Relaxed structures: Al on InP(001)

The contact is strained to fit the semiconductor's face, in one or more orientations, and the learned potential PET-MAD chose the terminations. DFT then relaxed each cell, with the semiconductor's middle held.

A periodic cell with two interfaces (50 Al, 32 In and 38 P atoms), relaxed in r2SCAN:
120
Lattice="8.349 0 0 0 8.349 0 0.0293 -1.6814 38.8398" pbc="T T T"
P 0 2.087 0
P 4.175 2.087 0
P 0 6.262 0
P 4.175 6.262 0
In 2.087 2.087 1.476
In 6.262 2.087 1.476
In 2.087 6.262 1.476
In 6.262 6.262 1.476
P 2.087 0 2.952
P 6.262 0 2.952
P 2.087 4.174 2.952
P 6.262 4.174 2.952
In 4.175 0 4.428
In 8.349 0 4.428
In 4.175 4.175 4.428
In 8.349 4.175 4.428
P 4.185 2.08 5.903
P 8.337 2.08 5.903
P 4.179 6.268 5.913
P 8.342 6.268 5.912
In 2.086 2.043 7.35
In 6.261 2.078 7.396
In 6.261 6.246 7.403
In 2.086 6.314 7.378
P 2.085 4.165 8.75
P 2.086 0.023 8.918
P 6.26 -0.01 8.884
P 6.26 4.154 8.887
In 0.079 4.186 10.281
In 4.092 4.187 10.28
In 4.195 0.014 10.395
In 8.325 0.013 10.394
P 0.057 6.223 11.816
P 4.112 6.223 11.817
P 4.211 2.141 11.855
P 8.307 2.14 11.857
Al 6.259 2.854 12.776
Al 6.26 5.808 12.816
Al 2.084 6.092 13.177
Al 0.738 1.916 14.114
Al 3.432 1.918 14.113
Al 2.086 -0.358 14.909
Al 2.084 4.168 14.971
Al 6.261 4.451 15.039
Al 6.26 7.273 15.014
Al 6.259 1.685 15.138
Al 4.203 0.384 16.329
Al 8.317 0.381 16.329
Al 0.029 5.949 16.271
Al 4.146 5.948 16.274
Al 4.21 3.183 16.4
Al 8.311 3.182 16.404
Al 2.088 1.765 17.589
Al 2.087 4.55 17.703
Al 2.088 7.327 17.707
Al 6.263 7.314 17.706
Al 6.262 1.786 17.845
Al 6.261 4.596 17.809
Al 4.175 0.376 19.062
Al 8.352 0.379 19.062
Al 4.19 5.957 19.114
Al 8.338 5.959 19.108
Al 4.169 3.185 19.158
Al 8.359 3.186 19.163
Al 2.09 1.784 20.396
Al 2.093 4.519 20.512
Al 6.268 4.636 20.529
Al 2.092 7.291 20.535
Al 6.263 7.345 20.478
Al 6.267 1.8 20.599
Al 0.024 0.38 21.802
Al 4.156 0.373 21.806
Al 4.26 3.157 21.969
Al 8.275 3.163 21.975
Al 4.084 5.947 21.976
Al 0.105 5.953 21.971
Al 6.265 -0.437 23.145
Al 2.091 1.337 23.101
Al 6.267 4.628 23.238
Al 2.092 4.48 23.253
Al 6.291 2.088 23.931
Al 2.119 7.074 23.859
P 6.292 6.353 24.833
P 2.113 2.789 24.883
Al 0.134 6.647 25.736
Al 4.1 6.653 25.737
Al 4.312 2.512 25.766
Al 8.266 2.506 25.769
P 0.027 0.394 26.989
P 4.207 0.4 26.989
P 0.031 4.588 27.043
P 4.198 4.591 27.042
In 2.117 0.397 28.487
In 6.291 0.404 28.493
In 2.115 4.516 28.529
In 6.289 4.653 28.522
P 2.116 2.45 30.009
P 6.291 2.515 29.959
P 2.116 6.647 29.969
P 6.29 6.707 30.017
In 4.219 2.488 31.456
In 8.363 2.488 31.456
In 0.044 6.673 31.462
In 4.188 6.672 31.462
P 0.029 0.407 32.944
P 4.204 0.407 32.944
P 0.029 4.579 32.935
P 4.204 4.578 32.935
In 2.116 0.406 34.412
In 6.291 0.406 34.412
In 2.116 4.58 34.412
In 6.291 4.58 34.412
P 2.116 2.493 35.888
P 6.291 2.493 35.888
P 2.116 6.668 35.888
P 6.291 6.668 35.888
In 0.029 2.493 37.364
In 4.204 2.493 37.364
In 0.029 6.668 37.364
In 4.204 6.668 37.364

A periodic cell with two interfaces (62 Al, 40 In and 49 P atoms), relaxed in r2SCAN:
151
Lattice="4.1745 4.1745 0 -12.5235 8.349 0 -5.7041 0.8764 38.7887" pbc="T T T"
P 0 2.087 0
P -8.349 6.262 0
P -4.175 6.262 0
P 0 6.262 0
P -8.349 10.436 0
In -2.087 2.087 1.476
In -6.262 6.262 1.476
In -2.087 6.262 1.476
In -10.436 10.436 1.476
In -6.262 10.436 1.476
P -6.262 4.175 2.952
P -2.087 4.175 2.952
P 2.087 4.175 2.952
P -10.436 8.349 2.952
P -6.262 8.349 2.952
In -4.175 4.175 4.428
In 0 4.175 4.428
In -12.523 8.349 4.428
In -8.349 8.349 4.428
In -4.174 8.349 4.428
P -0.011 2.076 5.927
P -8.357 6.273 5.906
P -4.173 6.271 5.879
P -0.009 6.251 5.897
P -8.345 10.444 5.912
In -2.119 2.014 7.401
In -6.249 6.298 7.352
In -2.102 6.288 7.362
In -10.429 10.435 7.394
In -6.264 10.48 7.403
P -6.248 4.221 8.817
P -2.208 4.166 8.764
P -6.227 8.373 8.837
P 2.051 4.114 8.943
P -10.402 8.382 8.925
In -0.185 4.101 10.258
In -4.13 8.445 10.302
In -4.208 4.218 10.364
In -8.269 8.302 10.369
In -12.503 8.367 10.41
P -0.24 6.202 11.707
P -0.56 2.07 11.844
P -4.16 6.398 11.8
P -7.848 10.406 11.767
P -8.15 6.269 11.935
Al -2.568 1.394 13.04
Al -2.158 6.331 13.114
Al -6.104 6.413 13.21
Al -10.148 6.428 13.257
Al -11.66 11.307 13.501
Al -9.108 10.485 13.706
P -10.756 8.742 13.889
P -5.233 4.214 13.984
Al -3.107 4.686 15.222
Al -6.729 7.972 15.373
Al -2.505 1.976 15.63
Al -0.447 4.032 15.608
Al -5.426 2.502 15.719
Al -8.869 5.868 15.662
Al -12.212 9.523 15.707
Al -4.048 7.353 15.801
Al -9.358 8.573 15.827
Al -7.405 10.674 15.817
Al -10.121 11.777 15.783
Al -6.234 5.297 15.858
Al -0.927 2.34 17.922
Al -3.795 3.06 17.881
Al -1.74 5.087 17.909
Al -10.635 10.009 17.893
Al -6.591 3.643 18
Al 1.138 4.424 17.958
Al -4.494 5.748 17.975
Al -7.32 6.534 18.049
Al -10.032 7.118 18.044
Al -12.745 7.897 17.971
Al -5.252 8.556 17.983
Al -7.932 9.25 18.112
Al -4.195 1.393 20.141
Al -2.134 3.476 20.118
Al -7.803 4.812 20.205
Al -5.65 6.93 20.211
Al -13.889 9.047 20.247
Al -11.833 11.109 20.187
Al -4.938 4.111 20.267
Al -2.849 6.23 20.293
Al -11.203 8.377 20.258
Al -10.567 5.534 20.412
Al -8.412 7.664 20.393
Al -9.126 10.436 20.363
Al -2.454 1.803 22.41
Al -0.525 3.628 22.389
Al -6.166 5.3 22.418
Al -5.243 2.305 22.493
Al -3.273 4.543 22.466
Al -8.93 6.028 22.524
Al -4.071 7.399 22.515
Al -6.795 8.015 22.624
Al -11.756 6.914 22.667
Al -9.681 8.82 22.67
Al -10.336 11.603 22.66
Al -12.13 9.528 23.569
Al -3.759 0.794 24.391
P -7.726 9.402 24.385
Al -7.658 4.874 24.555
P -3.579 4.805 24.799
Al -5.279 6.468 24.796
Al -5.471 3.4 24.923
Al -13.908 9.159 25.533
Al -9.955 9.345 25.466
Al -9.903 5.401 25.732
Al -1.572 4.674 26.024
P -9.857 11.311 26.848
P -9.932 7.417 26.919
P -5.729 7.49 26.901
P -5.693 2.576 27.13
P -14.005 10.975 27.107
In -11.998 7.166 28.422
In -7.829 7.191 28.373
In -3.679 7.16 28.417
In -3.586 2.851 28.54
In -11.869 11.266 28.471
P -3.653 5.038 29.891
P -7.785 5.092 29.873
P -7.77 9.246 29.902
P -16.128 9.135 30.011
P -11.939 9.199 29.969
In -1.569 5.037 31.4
In -9.862 5.06 31.379
In -5.719 5.053 31.393
In -14.025 9.21 31.443
In -9.842 9.206 31.41
P -5.712 2.961 32.872
P -14.044 7.114 32.897
P -9.87 7.126 32.887
P -5.701 7.146 32.869
P -14.061 11.31 32.894
In -7.791 2.964 34.361
In -3.617 2.964 34.361
In -11.966 7.138 34.361
In -7.791 7.138 34.361
In -11.966 11.313 34.361
P -7.791 5.051 35.837
P -3.617 5.051 35.837
P -16.14 9.225 35.837
P -11.966 9.225 35.837
P -7.791 9.225 35.837
In -9.879 5.051 37.313
In -5.704 5.051 37.313
In -1.53 5.051 37.313
In -14.053 9.225 37.313
In -9.879 9.225 37.313

A periodic cell with two interfaces (75 Al, 48 In and 57 P atoms), relaxed in r2SCAN:
180
Lattice="-8.349 0 0 -4.1745 -12.5235 0 2.635 -1.4038 38.1679" pbc="T T T"
P -8.349 -10.436 0
P -4.175 -10.436 0
P -8.349 -6.262 0
P -4.175 -6.262 0
P -8.349 -2.087 0
P -4.175 -2.087 0
In -10.436 -10.436 1.476
In -6.262 -10.436 1.476
In -6.262 -6.262 1.476
In -2.087 -6.262 1.476
In -6.262 -2.087 1.476
In -2.087 -2.087 1.476
P -10.436 -12.524 2.952
P -6.262 -12.524 2.952
P -10.436 -8.349 2.952
P -6.262 -8.349 2.952
P -6.262 -4.174 2.952
P -2.087 -4.174 2.952
In -8.349 -12.523 4.428
In -4.174 -12.523 4.428
In -8.349 -8.349 4.428
In -4.174 -8.349 4.428
In -8.349 -4.174 4.428
In -4.174 -4.174 4.428
P -8.34 -10.438 5.931
P -4.172 -10.44 5.918
P -8.349 -6.268 5.904
P -4.181 -6.266 5.893
P -8.353 -2.085 5.893
P -4.184 -2.079 5.894
In -10.438 -10.454 7.409
In -6.246 -10.45 7.423
In -6.259 -6.281 7.374
In -2.096 -6.283 7.363
In -6.27 -2.081 7.367
In -2.094 -2.056 7.356
P -6.277 -4.18 8.816
P -2.154 -4.165 8.782
P -10.441 -12.554 8.889
P -6.234 -12.548 8.907
P -6.202 -8.342 8.891
P -2.106 -8.347 8.873
In -8.415 -4.078 10.199
In -8.332 -8.357 10.284
In -4.2 -4.152 10.31
In -8.347 -12.611 10.361
In -4.15 -12.575 10.421
In -4.139 -8.313 10.445
P -8.338 -10.484 11.801
P -8.433 -6.158 11.785
P -4.118 -10.455 11.897
P -4.174 -6.172 11.895
P -0.016 -2.179 11.911
P -4.207 -2.142 11.916
Al -6.29 -5.61 12.991
Al -6.249 -10.385 13.067
Al -2.187 -5.461 13.133
Al -6.284 -2.819 13.091
Al -2.116 -2.633 13.097
Al -10.376 -10.262 13.161
Al -9.123 -7.874 13.47
P -6.593 -8.095 13.806
Al -9.289 -11.473 15.442
Al -6.499 -11.488 15.444
Al -3.698 -11.421 15.432
Al -5.16 -3.981 15.388
Al -2.377 -3.932 15.445
Al -3.721 -1.455 15.385
Al -6.525 -1.409 15.437
Al -0.967 -1.412 15.41
Al -2.328 -8.876 15.522
Al -3.745 -6.42 15.532
Al -7.954 -3.916 15.473
Al -5.054 -8.947 15.567
Al -6.538 -6.362 15.638
Al -1.007 -6.355 15.613
Al -7.927 -8.978 15.684
Al -2.356 -2.244 17.723
Al -5.112 -12.268 17.806
Al -10.691 -12.239 17.788
Al -7.91 -12.235 17.796
Al -6.496 -9.791 17.818
Al -5.126 -7.255 17.841
Al -7.919 -7.248 17.85
Al -6.543 -4.681 17.8
Al -3.756 -4.71 17.849
Al -0.981 -4.697 17.845
Al -5.136 -2.253 17.75
Al 0.416 -2.213 17.783
Al -9.329 -9.786 17.874
Al -3.711 -9.776 17.898
Al -2.342 -7.237 17.86
Al -9.294 -13.073 20.035
Al -6.554 -13.104 20.036
Al -6.534 -3.067 20.008
Al -3.725 -13.088 20.088
Al -6.564 -8.078 20.097
Al -7.939 -5.563 20.1
Al -5.168 -5.556 20.118
Al -2.373 -5.563 20.108
Al -0.97 -3.068 20.079
Al -3.755 -2.995 20.11
Al -7.917 -10.563 20.185
Al -5.128 -10.601 20.174
Al -2.337 -10.592 20.201
Al -9.289 -8.076 20.185
Al -3.733 -8.113 20.151
Al -5.208 -8.897 22.343
Al -6.362 -1.474 22.268
Al -1.072 -1.464 22.302
Al -9.23 -11.496 22.398
Al -6.543 -11.514 22.398
Al -3.853 -6.401 22.369
Al -1.027 -6.401 22.411
Al -5.134 -3.914 22.384
Al -2.425 -3.898 22.418
Al 0.462 -3.931 22.367
Al -2.326 -8.779 22.451
Al -6.558 -6.443 22.492
Al -3.717 -11.634 22.566
Al -7.901 -9.05 23.043
Al -3.694 -1.4 23.095
P -3.716 -9.84 24.116
P 0.492 -1.046 24.135
Al -0.877 -4.472 24.583
Al -2.563 -6.5 24.697
Al -8.043 -6.838 24.758
Al -5.268 -5.716 24.873
Al -1.422 -10.052 24.965
Al -5.988 -9.64 25.026
Al -5.588 -1.501 25.04
Al -1.775 -1.097 25.08
P -5.644 -3.622 26.176
P -1.515 -8.04 26.301
P -5.784 -7.635 26.343
P -9.839 -12.002 26.353
P -5.822 -11.633 26.373
P -1.488 -3.078 26.38
In -3.614 -3.51 27.744
In -3.645 -11.845 27.759
In 0.65 -3.436 27.754
In -7.832 -11.85 27.914
In -3.651 -7.755 27.854
In -7.82 -7.688 27.934
P -3.6 -5.596 29.243
P -3.635 -9.817 29.337
P 0.528 -5.526 29.266
P -3.618 -1.456 29.312
P 0.59 -1.387 29.29
P -7.824 -9.77 29.386
In -5.705 -5.578 30.735
In -5.713 -9.774 30.821
In -1.568 -9.755 30.831
In -1.544 -5.563 30.773
In -5.697 -1.401 30.791
In -1.512 -1.428 30.756
P -5.712 -7.654 32.249
P -5.713 -3.505 32.249
P -5.713 -11.873 32.265
P -1.537 -11.85 32.281
P -1.543 -7.646 32.264
P -1.538 -3.492 32.263
In -7.801 -11.84 33.74
In -3.627 -11.84 33.74
In -7.801 -7.665 33.74
In -3.627 -7.665 33.74
In -3.627 -3.491 33.74
In 0.548 -3.491 33.74
P -7.801 -9.753 35.216
P -3.627 -9.753 35.216
P -3.627 -5.578 35.216
P 0.548 -5.578 35.216
P -3.627 -1.404 35.216
P 0.548 -1.404 35.216
In -5.714 -9.753 36.692
In -1.54 -9.753 36.692
In -5.714 -5.578 36.692
In -1.54 -5.578 36.692
In -5.714 -1.404 36.692
In -1.54 -1.404 36.692

A periodic cell with two interfaces (56 Al, 32 In and 38 P atoms), relaxed in r2SCAN:
126
Lattice="8.349 0 0 0 8.349 0 -1.8612 -1.4288 39.3365" pbc="T T T"
P 0 2.087 0
P 4.175 2.087 0
P 0 6.262 0
P 4.175 6.262 0
In 2.087 2.087 1.476
In 6.262 2.087 1.476
In 2.087 6.262 1.476
In 6.262 6.262 1.476
P 2.087 0 2.952
P 6.262 0 2.952
P 2.087 4.175 2.952
P 6.262 4.175 2.952
In 0 0 4.428
In 4.175 0 4.428
In 0 4.175 4.428
In 4.175 4.175 4.428
P -0.005 2.084 5.913
P 4.179 2.085 5.912
P -0.007 6.265 5.914
P 4.176 6.265 5.912
In 2.088 2.057 7.39
In 6.261 2.118 7.408
In 6.256 6.234 7.407
In 2.086 6.293 7.391
P 2.087 4.175 8.808
P 2.085 0.001 8.928
P 6.252 0.001 8.862
P 6.258 4.177 8.938
In -0.061 0.006 10.383
In 4.222 -0.002 10.396
In 0.067 4.185 10.36
In 4.101 4.165 10.364
P 0.084 2.091 11.837
P 0.124 6.279 11.843
P 4.071 6.258 11.847
P 4.029 2.076 11.859
Al 2.049 1.962 13.183
Al 2.099 6.385 13.176
Al 4.902 2.756 13.949
Al 7.582 2.775 13.929
Al 4.945 5.587 13.934
Al 7.609 5.597 13.933
P 2.061 4.177 14.02
Al 0.725 1.373 15.718
Al 0.698 7.003 15.732
Al 3.449 6.995 15.726
Al 3.47 1.36 15.752
Al 6.277 1.358 15.822
Al 6.265 7.008 15.794
Al 0.631 4.161 15.909
Al 3.528 4.192 15.892
Al 6.271 4.183 15.944
Al -0.688 -0.002 17.811
Al 2.078 0.006 17.792
Al 4.868 0.005 17.822
Al -0.687 2.769 17.844
Al 2.101 2.775 17.755
Al 4.881 2.764 17.823
Al -0.694 5.591 17.831
Al 2.084 5.586 17.774
Al 4.892 5.593 17.835
Al 0.699 1.391 19.785
Al 3.462 1.396 19.784
Al 6.27 1.404 19.8
Al 0.697 4.178 19.804
Al 3.477 4.176 19.793
Al 6.275 4.177 19.819
Al 0.684 6.965 19.786
Al 3.461 6.964 19.792
Al 6.27 6.965 19.789
Al -0.682 0.014 21.74
Al 2.067 -0.01 21.741
Al 4.881 2.793 21.733
Al -0.679 5.569 21.748
Al 4.867 0 21.762
Al -0.607 2.787 21.848
Al 2.115 2.781 21.788
Al 2.065 5.577 21.751
Al 4.872 5.577 21.784
Al 3.458 1.308 23.672
Al 6.272 1.419 23.714
Al 3.49 4.218 23.696
Al 6.307 4.166 23.683
Al 0.682 6.97 23.711
Al 6.106 6.949 23.774
Al 0.727 1.409 23.911
Al 0.742 4.172 23.89
Al 3.396 6.943 23.857
P 4.294 2.725 25.366
Al -0.879 -0.046 25.597
Al -0.829 5.623 25.609
Al 2.021 2.704 26.097
Al 1.834 6.87 26.136
Al 6.514 2.717 26.287
P 2.179 0.606 27.413
P 2.196 4.811 27.417
P 6.543 0.747 27.6
P 6.566 4.716 27.557
In 4.297 0.618 28.892
In 4.32 4.835 28.883
In 0.255 0.664 29.091
In 0.258 4.794 29.083
P 4.39 2.73 30.389
P 4.385 6.901 30.417
P 0.217 6.903 30.516
P 0.259 2.733 30.564
In 6.454 2.737 31.929
In 2.326 6.91 31.949
In 6.455 6.912 31.943
In 2.369 2.74 31.972
P 2.324 0.647 33.435
P 6.477 0.654 33.423
P 2.324 4.832 33.438
P 6.476 4.822 33.423
In 0.226 0.658 34.909
In 4.401 0.658 34.909
In 0.226 4.833 34.909
In 4.401 4.833 34.909
P 0.226 2.746 36.385
P 4.401 2.746 36.385
P 0.226 6.92 36.385
P 4.401 6.92 36.385
In 2.313 2.746 37.861
In 6.488 2.746 37.861
In 2.313 6.92 37.861
In 6.488 6.92 37.861
